Relaxed structures: Fm-3m Rh(110) on R-3m B6P(01-12)

6 cells of Rh(110) on 2 of B6P(01-12), with [1-10] along [01-1-1]; the film is strained by +4.9% and −2.5% in the plane and −0.9% along its normal. The learned potential PET-MAD placed the film on the substrate, for up to three pairs of terminations. DFT then relaxed up to 6 Å on each side of the interface, with the rest of the substrate held and the rest of the film rigid, and the same atoms of each slab alone.

The interface (B120P20Rh54), relaxed in r2SCAN+rVV10:
194
Lattice="5.2341 0 0 0 11.9446 0 0 0 43.2" pbc="T T F"
B 3.919 2.99 6.616
B 3.919 8.962 6.616
B 0.073 2.178 6.729
B 0.073 3.8 6.733
B 0.073 8.15 6.729
B 0.073 9.772 6.733
P 2.77 0.001 6.978
P 2.77 5.973 6.978
B 3.846 1.516 7.487
B 3.847 4.459 7.491
B 3.846 7.489 7.487
B 3.847 10.431 7.491
B 1.209 2.989 7.817
B 1.209 8.961 7.817
B 2.893 2.987 7.985
B 2.893 8.96 7.985
B 0.225 1.544 8.303
B 0.223 4.431 8.307
B 0.225 7.517 8.303
B 0.223 10.403 8.307
P 1.273 0.001 8.627
P 1.273 5.973 8.627
B 3.979 2.048 9.193
B 3.976 3.923 9.196
B 3.979 8.02 9.193
B 3.976 9.895 9.196
B 0.233 2.986 9.319
B 0.233 8.958 9.319
B 2.067 0.001 10.352
B 2.067 5.973 10.352
B 3.546 0.944 10.454
B 3.545 5.028 10.454
B 3.546 6.916 10.454
B 3.545 11 10.454
P 1.085 2.984 11.036
P 1.085 8.957 11.036
B 2.08 1.395 11.388
B 2.08 4.577 11.388
B 2.08 7.367 11.388
B 2.08 10.55 11.388
B 4.621 0 11.672
B 4.621 5.972 11.672
B 1.106 0 11.872
B 1.106 5.972 11.872
B 3.647 1.395 12.156
B 3.647 4.577 12.156
B 3.647 7.367 12.156
B 3.647 10.55 12.156
P 4.639 2.986 12.509
P 4.639 8.958 12.509
B 2.176 0.938 13.093
B 2.176 5.035 13.093
B 2.176 6.91 13.093
B 2.176 11.007 13.093
B 3.671 0 13.205
B 3.671 5.972 13.205
B 0.229 2.986 14.23
B 0.229 8.958 14.23
B 1.724 2.049 14.341
B 1.724 3.924 14.341
B 1.724 8.021 14.341
B 1.724 9.896 14.341
P 4.496 0 14.926
P 4.496 5.972 14.926
B 0.253 1.591 15.279
B 0.253 4.381 15.279
B 0.253 7.564 15.279
B 0.253 10.353 15.279
B 2.794 2.986 15.563
B 2.794 8.958 15.563
B 4.513 2.986 15.763
B 4.513 8.958 15.763
B 1.82 1.591 16.047
B 1.82 4.381 16.047
B 1.82 7.564 16.047
B 1.82 10.353 16.047
P 2.812 0 16.4
P 2.812 5.972 16.4
B 0.349 2.049 16.985
B 0.349 3.924 16.985
B 0.349 8.021 16.985
B 0.349 9.896 16.985
B 1.845 2.986 17.096
B 1.845 8.958 17.096
B 3.636 0 18.121
B 3.636 5.972 18.121
B 5.131 0.938 18.233
B 5.131 5.035 18.233
B 5.131 6.91 18.233
B 5.131 11.007 18.233
P 2.669 2.986 18.817
P 2.669 8.958 18.817
B 3.66 1.395 19.17
B 3.66 4.577 19.17
B 3.66 7.367 19.17
B 3.66 10.55 19.17
B 0.967 0 19.454
B 0.967 5.972 19.454
B 2.686 0 19.654
B 2.686 5.972 19.654
B 5.227 1.395 19.939
B 5.227 4.577 19.939
B 5.227 7.367 19.939
B 5.227 10.55 19.939
P 0.98 2.987 20.267
P 0.989 8.959 20.343
B 3.768 0.938 20.88
B 3.768 5.035 20.881
B 3.742 6.897 20.875
B 3.742 11.021 20.873
B 0.031 5.987 20.983
B 0.031 11.929 20.982
B 1.802 2.984 21.963
B 3.294 2.05 22.113
B 3.293 3.92 22.112
B 3.291 7.992 22.146
B 1.815 8.957 22.116
B 3.292 9.924 22.141
P 0.881 5.985 22.689
P 0.883 11.928 22.687
B 1.819 1.589 22.995
B 1.817 4.38 22.995
B 4.43 8.958 23.068
B 1.903 7.529 23.218
B 1.905 10.385 23.218
B 4.315 2.986 23.338
B 0.799 2.984 23.437
B 0.89 8.956 23.69
B 3.379 1.559 23.816
B 3.378 4.411 23.815
B 3.552 10.355 23.945
B 3.549 7.564 23.957
P 4.524 0.07 24.258
P 4.522 5.901 24.261
B 4.515 8.967 24.633
B 1.78 2.095 24.675
B 1.779 3.872 24.675
B 3.352 2.984 24.939
B 1.94 7.707 24.969
B 1.948 10.209 24.971
Rh 0.571 0.915 26.014
Rh 0.568 5.044 26.015
Rh 3.196 1.077 26.053
Rh 3.196 4.882 26.056
Rh 3.238 8.949 26.122
Rh 0.673 8.958 26.061
Rh 1.901 6.919 27.224
Rh 1.904 10.988 27.23
Rh 4.511 2.979 27.293
Rh 1.856 2.98 27.403
Rh 4.52 6.939 27.417
Rh 4.522 10.964 27.415
Rh 0.586 0.984 28.676
Rh 3.202 0.988 28.669
Rh 0.583 4.973 28.677
Rh 3.2 4.972 28.669
Rh 3.186 8.949 28.717
Rh 0.567 8.952 28.666
Rh 1.89 2.979 29.995
Rh 4.509 2.979 29.983
Rh 1.893 6.967 29.982
Rh 4.51 6.95 30.003
Rh 1.895 10.935 29.983
Rh 4.511 10.952 30.002
Rh 0.585 0.988 31.333
Rh 3.203 0.988 31.333
Rh 0.585 4.969 31.333
Rh 3.203 4.969 31.333
Rh 0.585 8.951 31.333
Rh 3.203 8.951 31.333
Rh 1.895 2.978 32.615
Rh 4.512 2.978 32.615
Rh 1.895 6.96 32.615
Rh 4.512 6.96 32.615
Rh 1.895 10.941 32.615
Rh 4.512 10.941 32.615
Rh 0.589 0.991 33.968
Rh 3.206 0.991 33.968
Rh 0.589 4.972 33.968
Rh 3.206 4.972 33.968
Rh 0.589 8.954 33.968
Rh 3.206 8.954 33.968
Rh 1.897 2.978 35.323
Rh 4.515 2.978 35.323
Rh 1.897 6.96 35.323
Rh 4.515 6.96 35.323
Rh 1.897 10.941 35.323
Rh 4.515 10.941 35.323
Rh 0.593 0.984 36.49
Rh 3.21 0.984 36.49
Rh 0.593 4.966 36.49
Rh 3.21 4.966 36.49
Rh 0.593 8.947 36.49
Rh 3.21 8.947 36.49

The strained slab of Fm-3m Rh(110) alone (Rh54), relaxed in r2SCAN+rVV10:
54
Lattice="5.2341 0 0 0 11.9446 0 0 0 24" pbc="T T F"
Rh 0.478 1.179 6.836
Rh 3.095 1.179 6.836
Rh 0.478 5.161 6.836
Rh 3.095 5.161 6.836
Rh 0.478 9.142 6.836
Rh 3.095 9.142 6.836
Rh 1.787 3.17 8.01
Rh 4.404 3.17 8.01
Rh 1.787 7.152 8.01
Rh 4.404 7.152 8.01
Rh 1.787 11.133 8.01
Rh 4.404 11.133 8.01
Rh 0.478 1.18 9.361
Rh 3.095 1.18 9.361
Rh 0.478 5.162 9.361
Rh 3.095 5.162 9.361
Rh 0.478 9.143 9.361
Rh 3.095 9.143 9.361
Rh 1.786 3.171 10.69
Rh 4.403 3.171 10.69
Rh 1.786 7.152 10.69
Rh 4.403 7.152 10.69
Rh 1.786 11.134 10.69
Rh 4.403 11.134 10.69
Rh 0.477 1.179 12.011
Rh 3.094 1.179 12.011
Rh 0.477 5.161 12.011
Rh 3.094 5.161 12.011
Rh 0.477 9.143 12.011
Rh 3.094 9.143 12.011
Rh 1.786 3.17 13.293
Rh 4.403 3.17 13.293
Rh 1.786 7.152 13.293
Rh 4.403 7.152 13.293
Rh 1.786 11.133 13.293
Rh 4.403 11.133 13.293
Rh 0.48 1.183 14.646
Rh 3.097 1.183 14.646
Rh 0.48 5.164 14.646
Rh 3.097 5.164 14.646
Rh 0.48 9.146 14.646
Rh 3.097 9.146 14.646
Rh 1.789 3.17 16.001
Rh 4.406 3.17 16.001
Rh 1.789 7.152 16.001
Rh 4.406 7.152 16.001
Rh 1.789 11.133 16.001
Rh 4.406 11.133 16.001
Rh 0.485 1.176 17.168
Rh 3.102 1.176 17.168
Rh 0.485 5.157 17.168
Rh 3.102 5.157 17.168
Rh 0.485 9.139 17.168
Rh 3.102 9.139 17.168
